Relaxed structures: P-3m1 PdTe2(0001) on P-3m1 MgBe2N2(10-11)

7 cells of PdTe2(0001) on 6 of MgBe2N2(10-11), with [1-100] along [01-1-1]; the film is strained by +2.1% and −2.1% in the plane and +0.3% along its normal. The learned potential PET-MAD placed the film on the substrate, for up to three pairs of terminations. DFT then relaxed up to 6 Å on each side of the interface, with the rest of the substrate held and the rest of the film rigid, and the same atoms of each slab alone.

The interface (84 Be, 42 Mg, 84 N, 21 Pd and 42 Te atoms), relaxed in r2SCAN+rVV10:
273
Lattice="-4.4058 5.6574 0 -8.8116 -11.3149 0 0 0 44.8" pbc="T T F"
Be -8.813 -9.276 7.259
Be -10.282 -3.618 7.259
Be -7.345 -3.618 7.259
Be -4.407 -3.618 7.259
Be -5.876 2.039 7.259
Be -2.939 2.039 7.259
N -10.281 -8.495 7.551
N -7.344 -8.495 7.551
Mg -11.749 -6.801 7.63
Mg -8.812 -6.801 7.63
Mg -5.874 -6.801 7.63
N -8.812 -2.837 7.551
N -5.875 -2.837 7.551
N -2.938 -2.837 7.551
Mg -7.343 -1.143 7.63
Mg -4.406 -1.143 7.63
Mg -1.469 -1.143 7.63
N -4.407 2.82 7.551
N -8.813 -10.852 7.861
N -10.281 -5.194 7.861
N -7.344 -5.194 7.861
N -4.407 -5.194 7.861
N -5.875 0.463 7.861
N -2.938 0.463 7.861
Be -11.75 -4.461 8.407
Be -8.813 -4.461 8.407
Be -5.876 -4.461 8.407
Be -7.344 1.197 8.407
Be -4.407 1.197 8.407
Be -1.47 1.197 8.407
Be -10.28 -8.151 9.3
Be -7.343 -8.151 9.3
Be -8.812 -2.494 9.3
Be -5.875 -2.494 9.3
Be -2.937 -2.494 9.3
Be -4.406 3.164 9.3
N -11.749 -7.353 9.838
N -8.812 -7.353 9.838
N -5.875 -7.353 9.838
N -7.343 -1.696 9.838
N -4.406 -1.696 9.838
N -1.469 -1.696 9.838
Mg -10.28 -5.721 9.974
Mg -7.343 -5.721 9.974
Mg -8.812 -0.064 9.974
Mg -5.874 -0.064 9.974
Mg -2.937 -0.064 9.974
Mg -4.406 5.593 9.974
N -11.749 -4.08 10.123
N -8.812 -4.08 10.123
N -5.874 -4.08 10.123
N -7.343 1.577 10.123
N -4.406 1.577 10.123
N -1.469 1.577 10.123
Be -8.812 -8.934 10.644
Be -10.281 -3.276 10.644
Be -7.343 -3.276 10.644
Be -4.406 -3.276 10.644
Be -5.875 2.381 10.644
Be -2.938 2.381 10.644
Be -11.749 -7.013 11.564
Be -8.812 -7.013 11.564
Be -5.874 -7.013 11.564
Be -7.343 -1.355 11.564
Be -4.406 -1.355 11.564
Be -1.469 -1.355 11.564
N -10.28 -6.204 12.105
N -7.343 -6.204 12.105
N -8.812 -0.546 12.105
N -5.874 -0.546 12.105
N -2.937 -0.546 12.105
N -4.406 5.111 12.105
Mg -11.749 -4.575 12.235
Mg -8.812 -4.575 12.235
Mg -5.874 -4.575 12.235
Mg -7.343 1.083 12.235
Mg -4.406 1.083 12.235
Mg -1.469 1.083 12.235
N -8.812 -8.603 12.364
N -10.28 -2.946 12.364
N -7.343 -2.946 12.364
N -4.406 -2.946 12.364
N -5.874 2.712 12.364
N -2.937 2.712 12.364
Be -10.28 -7.794 12.906
Be -7.343 -7.794 12.906
Be -8.812 -2.136 12.906
Be -5.874 -2.136 12.906
Be -2.937 -2.136 12.906
Be -4.406 3.521 12.906
Be -10.28 -5.869 13.836
Be -7.343 -5.869 13.836
Be -8.812 -0.212 13.836
Be -5.874 -0.212 13.836
Be -2.937 -0.212 13.836
Be -4.406 5.446 13.836
N -11.749 -5.06 14.377
N -8.812 -5.06 14.377
N -5.874 -5.06 14.377
N -7.343 0.598 14.377
N -4.406 0.598 14.377
N -1.469 0.598 14.377
Mg -8.812 -9.088 14.507
Mg -10.28 -3.431 14.507
Mg -7.343 -3.431 14.507
Mg -4.406 -3.431 14.507
Mg -5.874 2.226 14.507
Mg -2.937 2.226 14.507
N -10.28 -7.46 14.636
N -7.343 -7.46 14.636
N -8.812 -1.802 14.636
N -5.874 -1.802 14.636
N -2.937 -1.802 14.636
N -4.406 3.855 14.636
Be -11.749 -6.65 15.178
Be -8.812 -6.65 15.178
Be -5.874 -6.65 15.178
Be -7.343 -0.993 15.178
Be -4.406 -0.993 15.178
Be -1.469 -0.993 15.178
Be -11.749 -4.726 16.108
Be -8.812 -4.726 16.108
Be -5.874 -4.726 16.108
Be -7.343 0.932 16.108
Be -4.406 0.932 16.108
Be -1.469 0.932 16.108
N -8.812 -9.574 16.65
N -10.28 -3.916 16.65
N -7.343 -3.916 16.65
N -4.406 -3.916 16.65
N -5.874 1.741 16.65
N -2.937 1.741 16.65
Mg -10.28 -7.945 16.779
Mg -7.343 -7.945 16.779
Mg -8.812 -2.287 16.779
Mg -5.874 -2.287 16.779
Mg -2.937 -2.287 16.779
Mg -4.406 3.37 16.779
N -11.749 -6.316 16.908
N -8.812 -6.316 16.908
N -5.874 -6.316 16.908
N -7.343 -0.659 16.908
N -4.406 -0.659 16.908
N -1.469 -0.659 16.908
Be -8.812 -11.164 17.45
Be -10.28 -5.507 17.45
Be -7.343 -5.507 17.45
Be -4.406 -5.507 17.45
Be -5.874 0.151 17.45
Be -2.937 0.151 17.45
Be -8.813 -9.246 18.38
Be -10.284 -3.586 18.38
Be -7.34 -3.584 18.378
Be -4.404 -3.585 18.381
Be -5.873 2.071 18.384
Be -2.936 2.069 18.384
N -10.278 -8.441 18.908
N -7.345 -8.441 18.908
N -8.812 -2.783 18.905
N -5.874 -2.781 18.907
N -2.937 -2.783 18.912
N -4.407 2.874 18.913
Mg -8.812 -6.797 19.043
Mg -5.875 -6.793 19.048
Mg -7.343 -1.131 19.047
Mg -11.752 -6.797 19.051
Mg -4.401 -1.133 19.052
Mg -1.468 -1.133 19.056
N -8.81 -10.828 19.186
N -10.28 -5.17 19.184
N -7.342 -5.17 19.182
N -4.407 -5.17 19.185
N -5.875 0.487 19.188
N -2.937 0.489 19.19
Be -11.754 -4.377 19.722
Be -8.809 -4.377 19.705
Be -5.872 -4.375 19.718
Be -7.346 1.279 19.721
Be -4.405 1.282 19.726
Be -1.464 1.278 19.728
Be -10.272 -8.067 20.626
Be -7.345 -8.066 20.625
Be -8.815 -2.399 20.616
Be -5.873 -2.395 20.617
Be -2.933 -2.404 20.629
Be -4.413 3.254 20.633
N -11.744 -7.328 21.159
N -8.808 -7.31 21.161
N -5.876 -7.326 21.164
N -7.346 -1.662 21.157
N -4.406 -1.665 21.169
N -1.471 -1.661 21.176
Mg -10.286 -5.72 21.406
Mg -7.338 -5.722 21.413
Mg -5.873 -0.06 21.428
N -11.743 -4.021 21.471
N -8.803 -4.021 21.454
N -5.88 -4.015 21.469
Mg -8.815 -0.07 21.454
Mg -2.935 -0.067 21.458
N -7.352 1.629 21.469
N -4.41 1.64 21.481
N -1.46 1.642 21.472
Mg -4.402 5.592 21.458
Be -8.807 -8.887 21.818
Be -10.28 -3.239 21.779
Be -7.339 -3.234 21.758
Be -4.412 -3.239 21.771
Be -5.879 2.428 21.818
Be -2.933 2.417 21.774
Te -8.608 -8.121 24.598
Te -12.414 -6.393 24.581
Te -5.379 -5.663 24.564
Te -9.295 -4.031 24.633
Te -6.092 -1.586 24.563
Te -2.951 0.762 24.625
Te -6.648 2.489 24.624
Pd -10.953 -8.297 25.916
Pd -7.779 -5.884 25.904
Pd -4.62 -3.441 25.911
Pd -11.585 -4.26 26.014
Pd -8.407 -1.845 25.958
Pd -1.482 -1.009 26.013
Pd -5.275 0.586 25.967
Te -9.52 -10.108 27.34
Te -6.336 -7.717 27.312
Te -10.106 -6.119 27.295
Te -6.949 -3.699 27.275
Te -3.834 -1.267 27.313
Te -7.607 0.358 27.297
Te -4.454 2.786 27.33
Te -8.637 -7.977 29.754
Te -12.413 -6.361 29.754
Te -5.49 -5.552 29.754
Te -9.266 -3.936 29.754
Te -6.119 -1.511 29.754
Te -2.972 0.913 29.754
Te -6.749 2.53 29.754
Pd -10.962 -8.214 31.124
Pd -7.815 -5.79 31.124
Pd -11.592 -4.173 31.124
Pd -4.668 -3.365 31.124
Pd -8.445 -1.749 31.124
Pd -1.521 -0.94 31.124
Pd -5.298 0.676 31.124
Te -9.51 -10.068 32.494
Te -6.363 -7.644 32.494
Te -10.139 -6.027 32.494
Te -6.992 -3.602 32.494
Te -3.845 -1.178 32.494
Te -7.622 0.439 32.494
Te -4.475 2.863 32.494
Te -8.699 -7.885 34.947
Te -12.475 -6.268 34.947
Te -5.552 -5.46 34.947
Te -9.328 -3.843 34.947
Te -2.405 -3.035 34.947
Te -6.181 -1.419 34.947
Te -3.034 1.006 34.947
Pd -11.024 -8.122 36.295
Pd -7.877 -5.697 36.295
Pd -11.653 -4.081 36.295
Pd -4.73 -3.272 36.295
Pd -8.506 -1.656 36.295
Pd -1.583 -0.848 36.295
Pd -5.359 0.769 36.295
Te -9.575 -9.974 37.665
Te -6.428 -7.55 37.665
Te -10.204 -5.933 37.665
Te -7.057 -3.509 37.665
Te -3.91 -1.084 37.665
Te -7.686 0.533 37.665
Te -4.539 2.957 37.665

The strained slab of P-3m1 PdTe2(0001) alone (21 Pd and 42 Te atoms), relaxed in r2SCAN+rVV10:
63
Lattice="-4.4058 5.6574 0 -8.8116 -11.3149 0 0 0 26.88" pbc="T T F"
Te -8.604 -8.053 6.901
Te -12.379 -6.435 6.903
Te -5.456 -5.627 6.904
Te -9.235 -4.012 6.902
Te -6.086 -1.585 6.902
Te -2.938 0.839 6.904
Te -6.716 2.457 6.901
Pd -10.93 -8.288 8.27
Pd -7.784 -5.864 8.268
Pd -11.561 -4.246 8.269
Pd -4.637 -3.44 8.27
Pd -8.413 -1.823 8.269
Pd -1.489 -1.014 8.271
Pd -5.266 0.601 8.269
Te -9.479 -10.144 9.614
Te -6.333 -7.72 9.613
Te -10.109 -6.102 9.614
Te -6.963 -3.679 9.614
Te -3.815 -1.255 9.614
Te -7.591 0.362 9.614
Te -4.444 2.786 9.613
Te -8.665 -7.948 12.068
Te -12.441 -6.332 12.068
Te -5.518 -5.524 12.068
Te -9.294 -3.907 12.068
Te -6.147 -1.483 12.068
Te -3 0.942 12.068
Te -6.777 2.558 12.068
Pd -10.99 -8.185 13.438
Pd -7.843 -5.761 13.438
Pd -11.62 -4.144 13.438
Pd -4.696 -3.336 13.438
Pd -8.473 -1.72 13.438
Pd -1.549 -0.912 13.438
Pd -5.326 0.705 13.438
Te -9.538 -10.039 14.808
Te -6.391 -7.615 14.808
Te -10.167 -5.998 14.808
Te -7.02 -3.574 14.808
Te -3.873 -1.149 14.808
Te -7.649 0.467 14.808
Te -4.503 2.892 14.808
Te -8.726 -7.856 17.261
Te -12.503 -6.239 17.261
Te -5.58 -5.431 17.261
Te -9.356 -3.815 17.261
Te -2.433 -3.007 17.261
Te -6.209 -1.39 17.261
Te -3.062 1.034 17.261
Pd -11.052 -8.093 18.609
Pd -7.905 -5.668 18.609
Pd -11.681 -4.052 18.609
Pd -4.758 -3.244 18.609
Pd -8.534 -1.627 18.609
Pd -1.611 -0.819 18.609
Pd -5.387 0.797 18.609
Te -9.602 -9.945 19.979
Te -6.455 -7.521 19.979
Te -10.232 -5.904 19.979
Te -7.085 -3.48 19.979
Te -3.938 -1.055 19.979
Te -7.714 0.561 19.979
Te -4.567 2.986 19.979
